Relaxed structures: P-4m2 HgCdTe2(001) [zincblende (100)] on Pm-3m BaZrO3(100)

4 cells of HgCdTe2(001) on 5 of BaZrO3(100), with [010] along [012]; the film is strained by +1.8% and +1.8% in the plane and −2.6% along its normal. The learned potential PET-MAD placed the film on the substrate, for up to three pairs of terminations. DFT then relaxed up to 6 Å on each side of the interface, with the rest of the substrate held and the rest of the film rigid, and the same atoms of each slab alone.

The interface (25 Ba, 16 Cd, 16 Hg, 75 O, 32 Te and 25 Zr atoms), relaxed in r2SCAN+rVV10:
189
Lattice="4.1947 8.3894 0 -8.3894 4.1947 0 0 0 57.6" pbc="T T F"
O -2.106 2.092 6.572
O -6.301 6.287 6.572
O -2.106 6.287 6.572
O 2.089 6.287 6.572
O -2.106 10.481 6.572
Ba -8.383 4.197 6.722
Ba -4.188 4.197 6.722
Ba 0.007 4.197 6.722
Ba -4.188 8.392 6.722
Ba 0.007 8.392 6.722
Zr -2.097 2.097 8.614
O -0.001 2.091 8.64
O -6.294 4.192 8.639
O -2.1 4.192 8.639
O 2.095 4.192 8.639
Zr -6.291 6.291 8.614
O -4.196 6.285 8.64
Zr -2.097 6.291 8.614
O -0.001 6.285 8.64
Zr 2.098 6.291 8.614
O -2.1 8.387 8.639
O 2.095 8.387 8.639
O -4.196 10.48 8.64
Zr -2.097 10.486 8.614
O -0.001 10.48 8.64
Ba 0 -0.001 10.787
O -2.098 2.096 10.764
Ba -4.195 4.194 10.787
Ba 0 4.194 10.787
O -6.293 6.29 10.764
O -2.098 6.29 10.764
O 2.097 6.29 10.764
Ba -4.194 8.389 10.787
Ba 0 8.389 10.787
O -2.098 10.485 10.764
O -4.195 2.097 12.854
Zr -2.097 2.097 12.854
O 0 2.097 12.854
O -6.292 4.195 12.854
O -2.097 4.195 12.854
O 2.097 4.195 12.854
Zr -6.292 6.292 12.854
O -4.195 6.292 12.854
Zr -2.097 6.292 12.854
O 0 6.292 12.854
Zr 2.097 6.292 12.854
O -2.097 8.389 12.854
O 2.097 8.389 12.854
O -4.195 10.487 12.854
Zr -2.097 10.487 12.854
Ba 0 0 14.951
O -2.097 2.097 14.951
Ba -4.195 4.195 14.951
Ba 0 4.195 14.951
O -6.292 6.292 14.951
O -2.097 6.292 14.951
O 2.097 6.292 14.951
Ba -4.195 8.389 14.951
Ba 0 8.389 14.951
O -2.097 10.487 14.951
O -4.195 2.097 17.049
Zr -2.097 2.097 17.049
O 0 2.097 17.049
O -6.292 4.195 17.049
O -2.097 4.195 17.049
O 2.097 4.195 17.049
Zr -6.292 6.292 17.049
O -4.195 6.292 17.049
Zr -2.097 6.292 17.049
O 0 6.292 17.049
Zr 2.097 6.292 17.049
O -2.097 8.389 17.049
O 2.097 8.389 17.049
O -4.195 10.487 17.049
Zr -2.097 10.487 17.049
Ba 0 0 19.146
O -2.097 2.097 19.146
Ba -4.195 4.195 19.146
Ba 0 4.195 19.146
O -6.292 6.292 19.146
O -2.097 6.292 19.146
O 2.097 6.292 19.146
Ba -4.195 8.389 19.146
Ba 0 8.389 19.146
O -2.097 10.487 19.146
Zr -2.098 2.1 21.226
O -0.002 2.077 21.214
O -2.094 4.198 21.209
O 2.091 4.195 21.206
Zr -6.293 6.296 21.233
O -4.196 6.296 21.235
Zr -2.098 6.291 21.23
Zr 2.103 6.287 21.214
O -2.09 8.383 21.215
O 2.078 8.392 21.248
O -4.192 10.499 21.174
Zr -2.105 10.485 21.223
O -4.199 2.099 21.253
O -6.28 4.191 21.264
O 0.003 6.291 21.261
O -2.056 2.17 23.344
O -6.327 6.35 23.345
O 2.219 6.257 23.319
O -2.195 10.398 23.348
Ba -8.379 4.202 23.383
Ba -4.176 4.218 23.4
Ba -0.012 4.172 23.402
O -2.128 6.283 23.365
Ba -4.199 8.376 23.416
Ba -0.017 8.391 23.366
O -6.284 4.2 25.151
O 0.002 6.295 25.151
O 2.092 8.368 25.207
O -0.013 10.49 25.238
Zr -2.09 2.035 25.344
O 2.063 4.195 25.298
O -4.187 6.281 25.286
Zr 2.049 6.278 25.281
Zr -2.048 10.525 25.329
O -0.004 2.071 25.404
Zr -6.289 6.297 25.356
Zr -2.1 6.32 25.371
O -2.088 4.18 25.532
O -2.117 8.393 25.479
O -4.22 10.434 25.518
Hg -3.948 9.551 27.796
Hg -1.677 3.775 28.049
Te -6.842 3.49 28.447
Te -5.207 7.3 28.507
Te 1.44 9.727 28.472
Te -0.576 6.149 28.554
Cd -0.604 0.307 30.056
Cd 1.344 4.582 30.133
Cd -2.916 6.665 30.146
Cd -0.675 10.789 30.131
Te 0.328 2.439 31.698
Te -3.853 4.516 31.722
Te 2.46 6.66 31.696
Te -1.777 8.731 31.723
Hg -1.758 3.493 33.304
Hg -5.952 5.591 33.304
Hg 0.34 7.688 33.304
Hg -3.855 9.785 33.304
Te -0.709 5.591 34.907
Te -4.904 7.688 34.907
Te 1.388 9.785 34.907
Te -2.806 11.883 34.907
Cd 1.389 4.542 36.496
Cd -2.806 6.639 36.496
Cd 3.486 8.737 36.496
Cd -0.709 10.834 36.496
Te 0.34 2.445 38.086
Te -3.855 4.542 38.086
Te 2.437 6.639 38.086
Te -1.758 8.737 38.086
Hg -1.758 3.493 39.688
Hg -5.952 5.591 39.688
Hg 0.34 7.688 39.688
Hg -3.855 9.785 39.688
Te -0.709 5.591 41.291
Te -4.904 7.688 41.291
Te 1.388 9.785 41.291
Te -2.806 11.883 41.291
Cd 1.389 4.542 42.88
Cd -2.806 6.639 42.88
Cd 3.486 8.737 42.88
Cd -0.709 10.834 42.88
Te 0.34 2.445 44.469
Te -3.855 4.542 44.469
Te 2.437 6.639 44.469
Te -1.758 8.737 44.469
Hg -1.758 3.493 46.072
Hg -5.952 5.591 46.072
Hg 0.34 7.688 46.072
Hg -3.855 9.785 46.072
Te -6.996 3.506 47.686
Te -0.704 5.603 47.686
Te -4.909 7.679 47.683
Te 1.384 9.776 47.683
Cd -4.901 2.45 49.277
Cd 1.391 4.547 49.277
Cd -2.808 6.64 49.279
Cd 3.484 8.737 49.279
Te 0.077 2.578 50.933
Te -3.6 4.415 50.941
Te 2.692 6.512 50.941
Te -2.021 8.87 50.933
Hg -5.961 5.587 51.041
Hg 0.331 7.684 51.041

The strained slab of P-4m2 HgCdTe2(001) [zincblende (100)] alone (16 Cd, 16 Hg and 32 Te atoms), relaxed in r2SCAN+rVV10:
64
Lattice="4.1947 8.3894 0 -8.3894 4.1947 0 0 0 35.84" pbc="T T F"
Hg -1.765 3.48 6.567
Hg -3.862 9.772 6.567
Te -6.876 3.747 6.675
Te -0.584 5.844 6.675
Te -5.046 7.409 6.673
Te 1.246 9.506 6.673
Cd 1.378 4.526 8.329
Cd -2.818 6.623 8.329
Cd 3.475 8.72 8.329
Cd -0.719 10.818 8.329
Te 0.32 2.433 9.936
Te -3.851 4.518 9.937
Te 2.442 6.615 9.937
Te -1.777 8.725 9.936
Hg -1.766 3.472 11.533
Hg -5.961 5.57 11.533
Hg 0.331 7.667 11.533
Hg -3.863 9.764 11.533
Te -0.717 5.57 13.136
Te -4.912 7.667 13.136
Te 1.38 9.764 13.136
Te -2.815 11.862 13.136
Cd 1.38 4.521 14.725
Cd -2.815 6.618 14.725
Cd 3.478 8.716 14.725
Cd -0.717 10.813 14.725
Te 0.332 2.424 16.314
Te -3.863 4.521 16.314
Te 2.429 6.618 16.314
Te -1.766 8.716 16.314
Hg -1.766 3.472 17.917
Hg -5.961 5.57 17.917
Hg 0.331 7.667 17.917
Hg -3.863 9.764 17.917
Te -0.717 5.57 19.52
Te -4.912 7.667 19.52
Te 1.38 9.764 19.52
Te -2.815 11.862 19.52
Cd 1.38 4.521 21.109
Cd -2.815 6.618 21.109
Cd 3.478 8.716 21.109
Cd -0.717 10.813 21.109
Te 0.332 2.424 22.698
Te -3.863 4.521 22.698
Te 2.429 6.618 22.698
Te -1.766 8.716 22.698
Hg -1.766 3.472 24.301
Hg -5.961 5.57 24.301
Hg 0.331 7.667 24.301
Hg -3.863 9.764 24.301
Te -0.712 5.582 25.915
Te -4.917 7.658 25.912
Te 1.375 9.755 25.912
Te -2.81 11.874 25.915
Cd 1.383 4.526 27.506
Cd -2.816 6.619 27.508
Cd 3.476 8.716 27.508
Cd -0.715 10.818 27.506
Te 0.068 2.557 29.162
Te -3.609 4.394 29.17
Te 2.683 6.491 29.17
Te -2.029 8.849 29.162
Hg -5.97 5.566 29.27
Hg 0.322 7.664 29.27

The interface (25 Ba, 16 Cd, 16 Hg, 75 O, 32 Te and 25 Zr atoms), relaxed in r2SCAN+rVV10:
189
Lattice="4.1947 8.3894 0 -8.3894 4.1947 0 0 0 60.48" pbc="T T F"
Zr -2.099 2.093 7.937
O 0.002 2.095 7.909
O -6.289 4.192 7.91
O -2.094 4.192 7.91
Zr -6.294 6.288 7.937
O -4.192 6.289 7.909
Zr -2.099 6.288 7.937
O 0.002 6.289 7.909
Zr 2.096 6.288 7.937
O -6.289 8.387 7.91
O -2.094 8.387 7.91
O 2.101 8.387 7.91
O -4.192 10.484 7.909
Zr -2.099 10.483 7.937
O 0.002 10.484 7.909
Ba -4.197 4.192 9.844
Ba -0.002 4.192 9.844
Ba -4.197 8.387 9.844
Ba -0.002 8.387 9.844
Ba 4.193 8.387 9.844
O -2.095 2.096 9.92
O -6.29 6.29 9.92
O -2.095 6.29 9.92
O 2.1 6.291 9.92
O -2.095 10.485 9.92
Zr -2.1 2.096 12.04
O 0.001 2.095 12.03
O -6.289 4.194 12.032
O -2.094 4.194 12.032
Zr -6.294 6.291 12.04
O -4.193 6.289 12.03
Zr -2.1 6.291 12.04
O 0.001 6.289 12.03
Zr 2.095 6.291 12.04
O -6.289 8.388 12.032
O -2.094 8.388 12.032
O 2.1 8.388 12.032
O -4.193 10.484 12.03
Zr -2.1 10.486 12.04
O 0.001 10.484 12.03
Ba 0 0 14.115
O -2.097 2.097 14.115
Ba -4.195 4.195 14.115
Ba 0 4.195 14.115
O -6.292 6.292 14.115
O -2.097 6.292 14.115
O 2.097 6.292 14.115
Ba -4.195 8.389 14.115
Ba 0 8.389 14.115
O -2.097 10.487 14.115
O -4.195 2.097 16.212
Zr -2.097 2.097 16.212
O 0 2.097 16.212
O -6.292 4.195 16.212
O -2.097 4.195 16.212
O 2.097 4.195 16.212
Zr -6.292 6.292 16.212
O -4.195 6.292 16.212
Zr -2.097 6.292 16.212
O 0 6.292 16.212
Zr 2.097 6.292 16.212
O -2.097 8.389 16.212
O 2.097 8.389 16.212
O -4.195 10.487 16.212
Zr -2.097 10.487 16.212
Ba 0 0 18.309
O -2.097 2.097 18.309
Ba -4.195 4.195 18.309
Ba 0 4.195 18.309
O -6.292 6.292 18.309
O -2.097 6.292 18.309
O 2.097 6.292 18.309
Ba -4.195 8.389 18.309
Ba 0 8.389 18.309
O -2.097 10.487 18.309
O -4.195 2.097 20.407
Zr -2.097 2.097 20.407
O 0 2.097 20.407
O -6.292 4.195 20.407
O -2.097 4.195 20.407
O 2.097 4.195 20.407
Zr -6.292 6.292 20.407
O -4.195 6.292 20.407
Zr -2.097 6.292 20.407
O 0 6.292 20.407
Zr 2.097 6.292 20.407
O -2.097 8.389 20.407
O 2.097 8.389 20.407
O -4.195 10.487 20.407
Zr -2.097 10.487 20.407
O -2.075 2.058 22.494
Ba -8.381 4.202 22.477
Ba -4.2 4.189 22.481
Ba -0.011 4.178 22.477
O -6.309 6.321 22.486
O -2.079 6.32 22.48
O 2.124 6.298 22.546
Ba -4.186 8.38 22.475
Ba -0.014 8.399 22.479
O -2.146 10.468 22.488
O -6.306 4.195 24.512
O -2.103 4.192 24.545
O -0.01 10.454 24.533
Zr -2.115 2.078 24.647
O -0.006 2.095 24.644
Zr -6.293 6.291 24.628
O -4.187 6.309 24.563
Zr -2.084 6.289 24.615
O 0.013 6.296 24.595
Zr 2.093 6.278 24.643
O -2.112 8.396 24.625
Zr -2.112 10.49 24.64
O 2.098 4.194 24.654
O 2.107 8.366 24.722
O -4.216 10.473 24.73
Ba -4.201 4.19 26.529
Ba -0.117 4.167 26.546
Ba -8.283 4.238 26.602
O -6.207 6.181 26.645
O -2.08 6.312 26.637
Ba -4.157 8.238 26.577
Ba -0.047 8.455 26.596
O -2.188 2.204 26.662
O -2.007 10.6 26.656
O 1.968 6.202 26.814
Hg 1.982 5.865 29.017
Te 0.909 3.496 29.943
Te -3.207 5.795 30.001
Hg -4.37 3.403 30.073
Te 3.18 8.092 30.091
Te -1.352 9.421 30.116
Cd -1.088 4.602 31.61
Cd -5.399 6.718 31.634
Cd 0.944 8.728 31.737
Cd -3.372 10.853 31.691
Te -2.222 2.53 33.238
Te -6.417 4.582 33.235
Te -0.129 6.656 33.299
Te -4.352 8.759 33.289
Hg -0.131 1.442 34.862
Hg -4.326 3.539 34.862
Hg 1.966 5.636 34.862
Hg -2.229 7.734 34.862
Te 0.917 3.539 36.465
Te -3.277 5.636 36.465
Te 3.015 7.734 36.465
Te -1.18 9.831 36.465
Cd -1.18 4.588 38.054
Cd -5.375 6.685 38.054
Cd 0.917 8.782 38.054
Cd -3.277 10.88 38.054
Te -2.229 2.49 39.643
Te -6.423 4.588 39.643
Te -0.131 6.685 39.643
Te -4.326 8.782 39.643
Hg -0.131 1.442 41.246
Hg -4.326 3.539 41.246
Hg 1.966 5.636 41.246
Hg -2.229 7.734 41.246
Te 0.917 3.539 42.849
Te -3.277 5.636 42.849
Te 3.015 7.734 42.849
Te -1.18 9.831 42.849
Cd -1.18 4.588 44.438
Cd -5.375 6.685 44.438
Cd 0.917 8.782 44.438
Cd -3.277 10.88 44.438
Te -2.229 2.49 46.027
Te -6.423 4.588 46.027
Te -0.131 6.685 46.027
Te -4.326 8.782 46.027
Hg -0.131 1.442 47.63
Hg -4.326 3.539 47.63
Hg 1.966 5.636 47.63
Hg -2.229 7.734 47.63
Te 0.912 3.53 49.241
Te -3.272 5.649 49.244
Te 3.02 7.746 49.244
Te -1.185 9.822 49.241
Cd -1.178 4.593 50.835
Cd -5.376 6.686 50.836
Cd 0.916 8.783 50.836
Cd -3.275 10.885 50.835
Te -2.492 2.624 52.49
Te -6.169 4.461 52.499
Te 0.123 6.558 52.499
Te -4.589 8.916 52.49
Hg -0.141 1.438 52.599
Hg -2.238 7.73 52.599
